Relaxed point defects in CuCd2GaS4 (Cm)

Each is one defect in a periodic cell, named by the atoms that it adds and removes. Nearby atoms may have rearranged, and its site needn't be the most stable one. Unless it was free, the lattice is the bulk crystal's, which may come from another functional.

One S vacancy (Cd12Cu6Ga6S23, charge +2), relaxed in r2SCAN:
47
Lattice="4.2688 -5.8838 6.0908 4.2688 5.8838 6.0908 -10.4023 -5.8838 6.0564" pbc="T T T"
Ga -1.449 -1.975 2.869
S -1.442 -3.934 4.247
S -1.485 -0.004 4.256
S -5.042 -3.857 4.916
S 2.283 -1.962 4.987
S 2.279 1.967 4.992
Cd 0.845 -3.907 5.413
Cd 0.845 0.001 5.378
Cu -3.027 -3.955 6.007
Cu -10.366 -5.895 6.068
Cu 4.274 -1.985 6.102
Cu 4.272 1.956 6.103
Cu -2.618 -0.005 6.269
S -2.964 -5.889 7.295
S 4.429 -3.935 7.344
S -2.96 -1.99 7.257
S 4.398 -0.01 7.315
S 4.426 3.916 7.343
S -6.637 -5.88 7.869
S 0.728 0.002 7.938
S 0.725 -3.885 8.006
Cd -0.693 -5.873 8.225
Cd -0.795 -1.916 8.543
Cd -0.793 1.923 8.542
Cd -8.091 -7.86 8.601
Cd -8.094 -3.905 8.607
Ga -4.606 -5.889 8.886
Ga -4.566 -1.924 8.882
Ga 2.791 -0.001 8.932
Ga 2.824 -3.916 8.962
S -4.598 -7.854 10.269
S -4.606 -3.922 10.265
S 2.827 -1.953 10.338
S -4.509 -0.001 10.303
S -0.772 -2.037 11.008
S 6.547 0.002 11.136
Cd -2.169 -0.006 11.409
Cd 5.113 -1.97 11.508
Cd -2.514 -8.165 11.563
Cd -2.515 -3.611 11.556
Cu 1.243 -1.936 12.094
S 1.313 -3.902 13.347
S -2.369 -7.758 13.996
S -2.365 -4.009 13.99
S 4.986 -1.985 14.1
Cd -3.942 -5.881 14.757
Ga -0.295 -3.962 14.97

One S vacancy (Cd12Cu6Ga6S23, charge -2), relaxed in r2SCAN:
47
Lattice="4.2688 -5.8838 6.0908 4.2688 5.8838 6.0908 -10.4023 -5.8838 6.0564" pbc="T T T"
Ga -1.495 -1.979 2.792
S -1.467 -3.908 4.203
S -1.488 -0.003 4.205
S 2.288 -1.913 4.747
S 2.293 1.895 4.748
S -5.147 -4.072 5.143
Cd 0.842 -3.842 5.342
Cd 0.828 -0.009 5.373
Cu -3.04 -3.903 6.076
Cu -3.069 0 6.114
Cd -6.657 -5.899 6.164
S -2.612 -5.883 7.142
S 4.372 -3.917 7.285
S 4.395 -0.004 7.275
S 4.357 3.915 7.284
S -2.934 -1.953 7.377
S 0.692 -3.819 7.929
S 0.702 0.004 7.933
Cd -7.947 -7.371 8.292
Cd -7.931 -4.426 8.3
Cd -0.664 -5.88 8.618
Ga -4.651 -5.848 8.553
Cd -0.832 -1.896 8.773
Cd -0.836 1.901 8.775
Ga 2.78 -3.913 8.877
Ga 2.794 -0.003 8.901
Ga -4.585 -1.931 9.007
S 2.814 -1.984 10.289
S -4.518 0.005 10.331
S -4.481 -7.967 10.364
S -4.47 -3.772 10.387
S 6.448 -0.004 11.043
S -0.807 -5.886 11.083
S -0.852 -1.811 11.233
Cd 5.121 -2.056 11.434
Cd -2.239 -7.887 11.513
Cd -2.219 -3.874 11.514
Cu -6.137 -7.887 12.025
Cu -6.14 -3.894 12.038
Cu 1.266 -1.982 12.157
S 1.336 -3.928 13.463
S 4.956 -2.063 14.02
S -2.409 -7.965 14.08
S -2.402 -3.812 14.079
Cd -3.809 -5.888 14.623
Ga -0.313 -3.944 15.097
Cu -1.907 -5.883 18.164

One S vacancy (Cd12Cu6Ga6S23, charge -1, atomic moments summing to 0.7 μB), relaxed in r2SCAN:
47
Lattice="4.2688 -5.8838 6.0908 4.2688 5.8838 6.0908 -10.4023 -5.8838 6.0564" pbc="T T T"
Ga -1.489 -1.972 2.789
S -1.48 -3.916 4.213
S -1.47 -0.005 4.198
S 2.312 -1.913 4.762
S 2.316 1.904 4.761
S -5.177 -4.055 5.115
Cd 0.845 -3.835 5.324
Cd 0.846 -0.004 5.366
Cd -6.655 -5.885 6.127
Cu -3.08 -3.926 6.072
Cu -3.057 -0.007 6.09
S -2.833 -5.889 7.265
S 4.408 -3.928 7.297
S -2.927 -1.962 7.35
S 4.402 -0.005 7.29
S 4.404 3.925 7.298
S 0.687 -3.842 7.913
S 0.708 0.003 7.923
Cd -7.896 -7.384 8.324
Cd -7.89 -4.39 8.323
Cd -0.706 -5.882 8.574
Cd -0.816 -1.898 8.739
Cd -0.814 1.906 8.744
Ga -4.613 -5.874 8.82
Ga 2.78 -3.922 8.879
Ga 2.79 -0.003 8.906
Ga -4.573 -1.931 8.963
S -4.493 -7.908 10.331
S -4.486 -3.851 10.339
S 2.79 -1.978 10.304
S -4.509 0.003 10.327
S -0.787 -5.88 11.046
S 6.455 -0.002 11.06
S -0.897 -1.817 11.202
Cd 5.12 -2.057 11.41
Cd -2.219 -7.852 11.509
Cd -2.212 -3.901 11.506
Cu -6.124 -7.886 12.058
Cu -6.127 -3.897 12.069
Cu 1.201 -1.978 12.154
S 1.347 -3.931 13.438
S 4.957 -2.038 14.001
S -2.401 -7.943 14.068
S -2.395 -3.821 14.065
Cd -3.818 -5.879 14.648
Ga -0.3 -3.95 15.048
Cu -1.902 -5.885 18.16

One Cu vacancy (Cd12Cu5Ga6S24, charge -1), relaxed in r2SCAN:
47
Lattice="4.2688 -5.8838 6.0908 4.2688 5.8838 6.0908 -10.4023 -5.8838 6.0564" pbc="T T T"
Ga -1.473 -1.997 2.829
S -1.48 -0.007 4.228
S -1.467 -3.948 4.258
S -5.095 -3.93 4.965
S 2.257 -1.966 5.008
S 2.255 1.955 5.009
Cd 0.865 -3.992 5.367
Cd 0.802 -0.007 5.369
Cu -3.058 -3.959 6.032
Cu -3.047 -0.007 6.043
Cu 4.278 -1.975 6.108
Cu 4.277 1.964 6.104
S -2.93 -5.89 7.329
S -2.903 -1.991 7.261
S 4.435 -0.006 7.335
S 4.4 -3.886 7.378
S 4.403 3.876 7.375
S -6.652 -5.885 7.922
S 0.711 -3.913 7.945
S 0.72 0.001 7.938
Cd -8.14 -7.861 8.605
Cd -0.751 -5.883 8.609
Cd -8.14 -3.912 8.607
Cd -0.769 -1.957 8.602
Cd -0.77 1.96 8.599
Ga -4.549 -1.938 8.841
Ga -4.588 -5.883 8.905
Ga 2.793 -3.899 8.922
Ga 2.793 -0.001 8.924
S -4.48 -0.007 10.167
S -4.554 -7.862 10.277
S -4.555 -3.908 10.281
S 2.796 -1.942 10.345
S -0.822 -5.884 11.066
S -0.828 -1.955 11.059
S 6.642 -0.007 11.132
Cd -2.283 -7.848 11.443
Cd -2.283 -3.921 11.446
Cd -2.301 0 11.45
Cd 5.128 -1.904 11.456
Cu 1.209 -1.939 12.125
S 1.363 -3.904 13.354
S -2.363 -7.852 13.989
S -2.362 -3.92 13.992
S 4.981 -1.971 14.037
Cd -3.832 -5.886 14.753
Ga -0.28 -3.957 14.939

One Cd vacancy (Cd11Cu6Ga6S24, charge -2), loosely relaxed in r2SCAN:
47
Lattice="4.2688 -5.8838 6.0908 4.2688 5.8838 6.0908 -10.4023 -5.8838 6.0564" pbc="T T T"
Ga -1.556 -1.972 2.81
S -1.408 -0.005 4.239
S -1.45 -3.926 4.253
S -5.096 -3.927 4.975
S 2.248 -1.994 4.992
S 2.248 2 4.992
Cd 0.837 0.003 5.405
Cd 0.793 -3.938 5.574
Cu -3.075 -3.987 6.117
S 4.403 -3.918 7.338
S -2.914 -1.944 7.294
S 4.41 -0.003 7.339
S 4.406 3.914 7.335
S -2.835 -5.885 7.38
S -6.659 -5.878 7.945
S 0.708 0.005 7.969
S 0.647 -7.671 8.058
S 0.646 -4.084 8.061
Cd -8.102 -7.881 8.588
Cd -8.105 -3.877 8.589
Cd -0.727 -2.059 8.597
Cd -0.728 2.074 8.597
Ga -4.507 -5.882 8.821
Ga 2.712 -3.918 8.907
Ga -4.546 -1.976 8.882
Ga 2.777 -0.001 8.962
S -4.531 -7.85 10.285
S -4.531 -3.916 10.285
S 2.819 -1.958 10.343
S -4.552 -0.002 10.288
S -0.716 -5.882 10.679
S -0.826 -1.95 11.066
S 6.509 0.004 11.055
Cd -2.14 -7.712 11.334
Cd -2.139 -4.05 11.33
Cd -2.267 0.003 11.471
Cd 5.063 -1.938 11.663
Cu -6.11 -7.85 12.108
Cu 1.056 -5.881 12.071
Cu -6.113 -3.928 12.111
Cu 1.198 -1.9 12.203
S 1.353 -3.942 13.389
S -2.334 -7.834 13.942
S -2.333 -3.925 13.94
Cd -3.807 -5.878 14.665
Ga -0.279 -3.908 14.978
Cu -1.873 -5.888 18.213

One Cd vacancy (Cd11Cu6Ga6S24, charge -1, atomic moments summing to 0.9 μB), loosely relaxed in r2SCAN:
47
Lattice="4.2688 -5.8838 6.0908 4.2688 5.8838 6.0908 -10.4023 -5.8838 6.0564" pbc="T T T"
Ga -1.555 -1.966 2.797
S -1.438 -3.929 4.231
S -1.395 -0.003 4.22
S -5.111 -3.93 4.954
S 2.262 -2.001 4.993
S 2.264 2.005 4.992
Cd 0.86 0.002 5.365
Cd 0.801 -3.942 5.567
Cu -3.151 -3.988 6.131
S 4.408 -3.918 7.327
S -2.905 -1.956 7.305
S 4.43 -0.001 7.325
S 4.41 3.915 7.325
S -2.849 -5.879 7.387
S 0.73 0.006 7.938
S 0.644 -7.653 8.05
S -6.67 -5.878 7.953
S 0.645 -4.104 8.057
Cd -8.115 -7.886 8.597
Cd -8.116 -3.871 8.597
Cd -0.661 -2.05 8.575
Cd -0.662 2.065 8.573
Ga -4.541 -5.883 8.841
Ga 2.716 -3.922 8.894
Ga -4.564 -1.972 8.895
Ga 2.798 -0.003 8.945
S -4.521 -7.849 10.284
S -4.521 -3.917 10.283
S 2.829 -1.957 10.325
S -4.544 0.001 10.286
S -0.688 -5.886 10.684
S -0.841 -1.954 11.047
S 6.518 0.002 11.056
Cd -2.143 -4.064 11.349
Cd -2.146 -7.705 11.354
Cd -2.282 0 11.495
Cd 5.072 -1.939 11.652
Cu -6.109 -7.849 12.12
Cu -6.108 -3.926 12.119
Cu 0.993 -5.884 12.155
Cu 1.119 -1.893 12.228
Cu 8.523 -0.005 12.172
S 1.362 -3.924 13.399
S -2.333 -7.837 13.941
S -2.334 -3.92 13.937
Cd -3.804 -5.877 14.675
Ga -0.3 -3.911 14.987

One Ga vacancy (Cd12Cu6Ga5S24, charge -3), loosely relaxed in r2SCAN:
47
Lattice="4.2688 -5.8838 6.0908 4.2688 5.8838 6.0908 -10.4023 -5.8838 6.0564" pbc="T T T"
Ga -1.473 -1.948 2.807
S -1.457 -3.888 4.151
S -1.495 -0.004 4.242
S -5.037 -3.919 4.961
S 2.203 -1.998 4.962
S 2.208 1.993 4.962
Cd 0.754 -3.959 5.419
Cd 0.811 -0.002 5.36
Cu -3.011 -3.878 6.047
S -2.526 -5.892 6.875
S 4.425 -3.967 7.331
S -2.958 -1.953 7.348
S 4.387 -0.007 7.264
S 4.418 3.961 7.333
S 0.698 0.002 7.925
S -6.491 -5.888 7.984
S 0.721 -3.937 7.963
Cd -8.01 -7.728 8.526
Cd -8.003 -4.042 8.528
Cd -0.904 -5.876 8.628
Cd -0.796 -1.977 8.608
Cd -0.798 1.981 8.609
Ga 2.802 -3.945 8.894
Ga 2.786 -0.006 8.893
Ga -4.572 -1.983 9.025
S 2.817 -2.01 10.242
S -4.492 -0.005 10.323
S -4.556 -8.025 10.419
S -4.553 -3.737 10.428
S 6.511 -0.003 11.038
S -0.868 -5.886 11.078
S -0.756 -1.963 11.051
Cd -2.313 -7.898 11.449
Cd -2.304 -3.866 11.452
Cd 5.028 -1.933 11.515
Cd -2.218 -0.004 11.622
Cu -6.145 -7.925 12.093
Cu -6.143 -3.856 12.102
Cu 1.277 -2.029 12.135
Cu 1.142 -5.893 12.163
S 1.308 -3.944 13.44
S -2.349 -7.836 14.028
S -2.35 -3.932 14.03
S 4.984 -1.94 14.058
Cd -3.848 -5.886 14.619
Ga -0.306 -3.907 15.121
Cu -1.844 -5.889 18.162

One Ga vacancy (Cd12Cu6Ga5S24, charge -2, atomic moments summing to 0.9 μB), loosely relaxed in r2SCAN:
47
Lattice="4.2688 -5.8838 6.0908 4.2688 5.8838 6.0908 -10.4023 -5.8838 6.0564" pbc="T T T"
Ga -1.472 -1.944 2.804
S -1.445 -3.901 4.143
S -1.489 -0.003 4.241
S -5.065 -3.937 4.948
S 2.221 -1.997 4.963
S 2.221 1.989 4.965
Cd 0.828 -0.004 5.34
Cd 0.779 -3.953 5.402
Cu -3.078 -3.9 6.042
S -2.549 -5.889 6.924
S 4.427 -3.963 7.335
S 4.397 -0.005 7.258
S 4.421 3.957 7.337
S -2.952 -1.975 7.351
S 0.703 0.002 7.908
S -6.475 -5.885 7.997
S 0.722 -3.937 7.953
Cd -8.002 -7.721 8.533
Cd -8 -4.046 8.535
Cd -0.849 -5.879 8.636
Cd -0.761 -1.972 8.596
Cd -0.762 1.975 8.594
Ga 2.8 -3.95 8.89
Ga 2.789 -0.005 8.87
Ga -4.596 -1.992 9.038
S 2.828 -1.994 10.233
S -4.494 -0.002 10.31
S -4.553 -8.013 10.412
S -4.553 -3.755 10.417
S -0.787 -1.958 11.04
S 6.522 -0.002 11.04
S -0.863 -5.887 11.086
Cd -2.327 -7.894 11.463
Cd -2.325 -3.879 11.464
Cd 5.051 -1.938 11.496
Cd -2.27 -0.009 11.651
Cu -6.134 -7.924 12.1
Cu -6.134 -3.857 12.106
Cu 1.211 -1.997 12.121
Cu 1.123 -5.89 12.204
S 1.317 -3.916 13.439
S -2.351 -7.837 14.027
S -2.351 -3.93 14.027
S 4.988 -1.942 14.046
Cd -3.844 -5.883 14.625
Ga -0.327 -3.896 15.127
Cu -1.841 -5.889 18.175

One interstitial S atom (Cd12Cu6Ga6S25, charge -2), loosely relaxed in r2SCAN:
49
Lattice="4.2688 -5.8838 6.0908 4.2688 5.8838 6.0908 -10.4023 -5.8838 6.0564" pbc="T T T"
Ga -1.75 -1.986 3.216
S -1.544 -4.045 4.398
S -1.548 0.07 4.394
S -5.195 -3.985 4.952
S 2.334 1.93 5.027
S 2.292 -1.99 5.052
Cd 0.826 -3.97 5.388
Cd 0.824 -0.012 5.381
Cu -3.197 -3.915 6.073
Cu 4.29 2.176 6.231
Cu 4.232 5.575 6.324
Cu 4.094 -1.992 6.435
S -2.84 -6.011 7.011
S -3.038 -1.995 7.331
S 4.461 -4.062 7.368
S 4.479 0.072 7.368
S -6.693 -5.987 7.699
S 0.718 0.014 7.946
S 4.184 3.866 7.916
S 0.71 -3.971 7.951
Ga -4.531 -6.11 8.504
Cd -0.828 -1.974 8.486
Cd -8.082 -7.87 8.613
Cd -0.906 -5.881 8.598
Cd -7.973 -3.992 8.613
Cd -0.904 1.924 8.589
Ga 2.79 -3.984 8.916
Ga 2.8 0.017 8.914
Ga -4.638 -1.988 9.12
S -4.486 -4.353 9.796
S -4.457 0.377 9.771
S -4.512 -7.874 9.995
S 2.942 -1.983 10.2
S -0.852 -1.982 10.932
S -0.932 -5.853 11.052
S 6.613 -0.019 11.131
Cd -2.498 -0.102 11.245
Cd -2.508 -3.853 11.25
Cd -2.341 -7.863 11.375
S -4.78 -1.973 11.462
Cd 5.173 -1.984 11.549
Cu 1.26 -1.982 11.771
Cu 1.073 -5.952 12.172
S 1.436 -3.845 13.084
S -2.415 -3.867 13.795
S -2.369 -7.869 13.98
S 4.89 -1.977 14.125
Ga -0.248 -3.745 14.587
Cd -3.688 -5.859 14.717

One interstitial S atom (Cd12Cu6Ga6S25, charge -1, atomic moments summing to 0.8 μB), relaxed in r2SCAN:
49
Lattice="4.2688 -5.8838 6.0908 4.2688 5.8838 6.0908 -10.4023 -5.8838 6.0564" pbc="T T T"
Ga -1.711 -2.002 3.165
S -1.546 -4.028 4.387
S -1.535 0.034 4.374
S -5.157 -3.961 4.949
S 2.332 1.911 5.014
S 2.273 -1.988 5.056
Cd 0.807 -3.958 5.405
Cd 0.818 -0.01 5.396
Cu -3.177 -3.939 6.096
Cu 4.28 5.674 6.269
Cu 4.058 -1.991 6.445
S -2.867 -6.01 7.064
S -3.039 -1.996 7.333
S 4.437 -4.04 7.391
S 4.451 0.062 7.38
S -6.692 -5.978 7.706
S 4.232 3.869 7.834
S 0.693 -3.971 7.962
S 0.702 0.008 7.953
Cd -0.833 -1.975 8.494
Cd -8.052 -7.872 8.638
Ga -4.556 -6.11 8.567
Cd -0.886 -5.907 8.597
Cd -7.981 -3.988 8.605
Cd -0.885 1.939 8.59
Ga 2.757 -3.983 8.936
Ga 2.768 0.01 8.929
Ga -4.659 -1.977 9.055
S -4.44 0.366 9.819
S -4.477 -4.339 9.874
S -4.542 -7.881 10.03
S 2.928 -1.982 10.229
S -0.864 -1.98 10.94
S -0.882 -5.893 11.047
S 6.589 0.008 11.106
Cd -2.423 -3.909 11.233
Cd -2.434 -0.058 11.245
Cd -2.343 -7.868 11.356
S -4.948 -1.955 11.35
Cd 5.192 -1.987 11.533
Cu 1.227 -1.976 11.804
Cu 1.109 -5.935 12.183
Cu -6.032 -3.782 12.247
S 1.42 -3.843 13.124
S -2.416 -3.869 13.784
S -2.388 -7.871 13.944
S 4.917 -1.982 14.099
Ga -0.269 -3.742 14.623
Cd -3.693 -5.861 14.697

One interstitial Cu atom (Cd12Cu7Ga6S24, charge +1), relaxed in r2SCAN:
49
Lattice="4.2688 -5.8838 6.0908 4.2688 5.8838 6.0908 -10.4023 -5.8838 6.0564" pbc="T T T"
Cu -0.003 0.002 0.054
Ga -1.489 -1.971 2.818
S -1.4 -3.994 4.16
S -1.493 -0.027 4.25
S -5.119 -3.915 4.899
S 2.244 -1.976 5.005
S 2.245 1.943 5.052
Cd 0.839 -3.952 5.401
Cd 0.795 -0.024 5.387
Cu -3.017 -4.539 5.648
Cu -3.991 -2.287 5.891
Cu 4.253 -1.995 6.097
S 4.435 -0.034 7.304
S 4.425 3.908 7.343
S -2.911 -5.924 7.378
S 4.397 -3.925 7.37
S -2.883 -1.66 7.641
S 0.718 -0.02 7.943
S -6.653 -5.835 7.953
S 0.715 -3.97 7.953
Cd -0.768 1.953 8.501
Cd -8.1 -7.838 8.612
Cd -0.742 -5.912 8.638
Cd -8.152 -3.897 8.667
Cd -0.626 -2.01 8.703
Ga -4.599 -5.843 8.923
Ga 2.802 -0.056 8.875
Ga 2.771 -3.946 8.96
Ga -4.611 -1.903 9.078
S -4.626 -7.834 10.293
S 2.776 -1.976 10.325
S -4.541 -3.918 10.366
S -4.593 0.074 10.417
S -0.858 -5.985 11.094
S -0.831 -1.961 11.134
S 6.535 -0.032 11.113
Cd -2.476 -7.862 11.527
Cd -2.249 -3.948 11.501
Cd 5.062 -1.972 11.47
Cd -2.31 -0.037 11.524
Cu 1.189 -5.784 12.119
Cu -6.118 -3.933 12.156
Cu 1.215 -1.927 12.151
S 1.31 -3.868 13.403
S -2.38 -3.937 14.03
S 4.984 -1.969 14.035
S -2.355 -7.848 14.077
Cd -3.865 -5.88 14.723
Ga -0.323 -3.918 15.007

One interstitial Cd atom (Cd13Cu6Ga6S24, charge +2), loosely relaxed in r2SCAN:
49
Lattice="4.2688 -5.8838 6.0908 4.2688 5.8838 6.0908 -10.4023 -5.8838 6.0564" pbc="T T T"
Ga -1.431 -1.851 2.831
S -1.31 -3.85 4.164
S -1.477 0.064 4.276
S -5.298 -3.943 4.885
S 2.284 -1.855 5.119
S 2.256 2.003 5.14
Cd 0.925 -3.865 5.432
Cd 0.782 0.06 5.421
Cd -3.089 -3.818 6.076
Cu 4.293 -5.811 6.166
Cu 4.319 -1.916 6.161
S 4.5 0.061 7.34
S 4.42 -3.86 7.403
S 4.475 4 7.363
S -2.913 -5.928 7.492
S -2.957 -1.715 7.461
S 0.73 -3.914 7.978
S -6.654 -5.8 8.052
S 0.756 0.029 8.078
Cd -0.78 2.117 8.452
Cd -0.791 -2.091 8.628
Cd -8.114 -7.79 8.728
Cd -0.699 -5.862 8.718
Cd -8.163 -3.859 8.748
Ga 2.892 0.023 8.913
Ga -4.612 -5.842 9.036
Ga 2.793 -3.857 8.986
Ga -4.642 -1.878 9.019
Cu -0.082 -0.025 10.188
S -4.624 0.087 10.335
S -4.569 -7.803 10.374
S -4.556 -3.852 10.371
S 2.823 -1.886 10.362
S 6.573 0.042 11.13
S -0.802 -5.861 11.153
S -0.884 -1.912 11.15
Cd -2.322 -3.965 11.542
Cd 5.108 -1.889 11.505
Cd -2.347 -7.726 11.556
Cd -2.52 -0.047 11.663
Cu 1.198 -1.815 12.069
Cu 1.242 -5.72 12.152
Cu -6.092 -3.852 12.202
S 1.311 -3.794 13.384
S -2.382 -7.842 14.069
S -2.361 -3.823 14.059
S 5.032 -1.882 14.068
Cd -3.782 -5.816 14.743
Ga -0.296 -3.835 15.011

One interstitial Ga atom (Cd12Cu6Ga7S24, charge +3), loosely relaxed in r2SCAN:
49
Lattice="4.2688 -5.8838 6.0908 4.2688 5.8838 6.0908 -10.4023 -5.8838 6.0564" pbc="T T T"
Ga -1.532 -1.986 2.84
S -1.449 -3.963 4.192
S -1.45 -0.009 4.193
S 2.265 -1.982 4.942
S 2.164 2.037 4.897
S -5.054 -3.899 5.101
Cd 0.75 -3.849 5.419
Cd 0.748 -0.117 5.419
Cu -2.967 -3.976 6.038
Cu -2.967 -0.016 6.037
S 4.377 -3.972 7.201
S -2.775 -1.994 7.226
S 4.379 -0.003 7.207
S -2.873 -5.913 7.305
S 4.411 3.892 7.33
S -6.588 -5.911 7.913
S 0.704 -4.026 7.905
S 0.707 0.052 7.906
S -6.565 -1.978 8.315
Cd -8.174 -4.079 8.419
Cd -8.041 -7.863 8.553
Cd -0.653 -1.987 8.597
Cd -0.807 -5.905 8.73
Cd -0.801 1.933 8.73
Ga 2.768 -3.973 8.845
Ga 2.77 -0.004 8.849
Ga -4.516 -5.931 8.87
Ga -4.286 -1.987 8.859
S 2.734 -1.99 10.199
S -4.545 -7.873 10.275
S -4.432 -3.945 10.272
S -4.429 -0.03 10.273
Ga -6.849 -1.99 10.642
S -0.736 -1.985 11.037
S 6.441 -0.119 10.988
S -0.784 -5.953 11.192
Cd -2.279 -7.869 11.346
Cd -2.159 -3.932 11.463
Cd -2.158 -0.039 11.463
Cd 4.76 -1.976 11.618
Cu -6.111 -7.866 12.05
Cu -6.108 -3.92 11.995
Cu -6.094 -0.064 11.994
Cu 1.244 -1.998 12.179
S 1.4 -3.956 13.396
S -2.315 -3.928 14.004
S 4.938 -1.985 14.093
Cd -3.9 -5.759 14.515
Ga -0.242 -3.93 14.958

One interstitial Ga atom (Cd12Cu6Ga7S24, charge +1), relaxed in r2SCAN:
49
Lattice="4.2688 -5.8838 6.0908 4.2688 5.8838 6.0908 -10.4023 -5.8838 6.0564" pbc="T T T"
Ga -1.525 -1.96 2.906
S -1.462 -3.931 4.252
S -1.461 0.01 4.252
S -5.027 -3.912 4.968
S 2.301 -1.963 4.991
S 2.254 1.972 5.007
Cd 0.797 -3.866 5.401
Cd 0.795 -0.061 5.405
Cu -3.029 -3.915 6.08
Cu -3.027 -0.022 6.082
Cu 4.308 1.82 6.145
Cu 4.276 -5.769 6.182
S -2.868 -5.909 7.255
S -2.925 -1.969 7.338
S 4.443 -3.872 7.385
S 4.447 -0.058 7.382
S 4.443 3.912 7.453
S -6.572 -5.883 7.886
S 0.723 -3.922 7.931
S 0.724 0.004 7.934
Cd -7.97 -7.845 8.601
Cd -0.771 -5.871 8.615
Cd -8.032 -3.956 8.565
Cd -0.766 -1.96 8.62
Cd -0.771 1.955 8.615
Ga -4.483 -5.954 8.85
Ga 2.766 -3.919 8.931
Ga -4.576 -1.958 8.916
Ga 2.77 0.002 8.929
S -4.523 -7.848 10.266
S -4.472 -4.065 10.251
S 2.779 -1.959 10.307
S -4.479 0.138 10.255
Ga -6.448 -1.966 10.874
S -0.754 -5.9 11.058
S -0.807 -1.963 11.062
S 6.518 -0.019 11.097
Cd -2.234 -7.847 11.359
Cd -2.211 -3.953 11.429
Cd -2.217 0.024 11.422
Cd 4.964 -1.967 11.535
Cu -6.08 -7.85 12.114
Cu 1.217 -1.969 12.111
S 1.4 -3.909 13.345
S -2.358 -7.846 13.913
S -2.303 -3.923 13.98
S 4.99 -1.96 14.055
Cd -3.761 -5.853 14.656
Ga -0.215 -3.86 14.944

One interstitial Ga atom (Cd12Cu6Ga7S24, charge +2, atomic moments summing to 0.8 μB), loosely relaxed in r2SCAN:
49
Lattice="4.2688 -5.8838 6.0908 4.2688 5.8838 6.0908 -10.4023 -5.8838 6.0564" pbc="T T T"
Ga -1.53 -1.986 2.862
S -1.467 -3.965 4.208
S -1.469 -0.009 4.207
S 2.193 1.988 4.93
S -5.067 -3.904 5.033
S 2.266 -1.982 4.98
Cd 0.761 -3.877 5.402
Cd 0.755 -0.093 5.405
Cu -3.011 -3.973 6.03
Cu -3.011 -0.016 6.028
S -2.82 -1.992 7.226
S -2.883 -5.922 7.272
S 4.397 -3.946 7.26
S 4.401 -0.036 7.264
S 4.423 3.89 7.394
S -6.583 -5.923 7.894
S 0.704 -3.997 7.912
S 0.703 0.036 7.914
Cd -8.131 -4.06 8.474
Cd -8.029 -7.865 8.592
Cd -0.695 -1.981 8.587
Cd -0.804 -5.916 8.67
Cd -0.803 1.957 8.674
Ga -4.378 -1.989 8.832
Ga -4.506 -5.945 8.859
Ga 2.763 -3.961 8.87
Ga 2.763 -0.01 8.869
S -4.458 -3.975 10.243
S 2.743 -1.986 10.231
S -4.456 0 10.24
S -4.522 -7.871 10.27
Ga -6.682 -1.99 10.687
S -0.772 -1.982 11.027
S 6.464 -0.076 11.023
S -0.797 -5.942 11.12
Cd -2.189 -3.941 11.437
Cd -2.19 -0.023 11.437
Cd -2.285 -7.864 11.487
Cd 4.853 -1.985 11.556
Cu -6.092 -7.874 12.062
Cu -6.104 -3.975 12.082
Cu 1.218 -1.998 12.145
Cu -6.096 -0.017 12.086
S 1.389 -3.946 13.364
S -2.314 -3.924 13.985
S 4.96 -1.98 14.058
S -2.326 -7.866 14.171
Cd -3.859 -5.788 14.568
Ga -0.237 -3.912 14.948

Cu in place of one S atom (Cd12Cu7Ga6S23, charge +1), relaxed in r2SCAN:
48
Lattice="4.2688 -5.8838 6.0908 4.2688 5.8838 6.0908 -10.4023 -5.8838 6.0564" pbc="T T T"
Cu 0 -0.006 0.012
Ga -1.534 -1.974 2.864
S -1.491 -3.936 4.245
S -1.501 -0.003 4.289
S -5.163 -3.802 4.946
S 2.267 -2.024 4.917
S 2.264 2.03 4.918
Cd 0.896 0.002 5.287
Cd 0.783 -3.942 5.461
Cu -3.126 -3.97 6.006
Cu -2.834 -0.001 6.294
S -2.932 -5.885 7.332
S 4.354 -3.915 7.336
S -2.952 -2 7.305
S 4.418 -0.002 7.317
S 4.353 3.907 7.335
S -6.697 -5.88 7.901
S 0.751 0.002 7.865
S 0.633 -7.755 8.029
S 0.637 -4.007 8.028
Cd -8.123 -7.914 8.51
Cd -8.122 -3.844 8.51
Cd -0.723 -1.923 8.578
Cd -0.722 1.926 8.578
Ga -4.629 -5.885 8.86
Ga 2.795 0.001 8.924
Cd -0.878 -5.88 8.952
Ga 2.737 -3.913 8.958
Ga -4.538 -1.977 8.989
S -4.526 -7.812 10.314
S -4.527 -3.955 10.309
S 2.778 -1.947 10.335
S -4.52 0.002 10.355
S -0.894 -2.083 11.037
Cd -2.051 -7.459 11.113
Cd -2.053 -4.31 11.111
S 6.522 0.003 11.091
Cd -2.191 -0.002 11.455
Cd 5.05 -1.936 11.552
Cu -6.138 -7.84 12.113
Cu -6.138 -3.941 12.109
Cu 1.143 -1.917 12.097
Cu -1.089 -5.883 12.966
S 1.319 -3.886 13.399
S -2.231 -7.745 13.872
S -2.232 -4.015 13.868
Cd -3.858 -5.878 14.71
Ga -0.269 -3.901 15.079
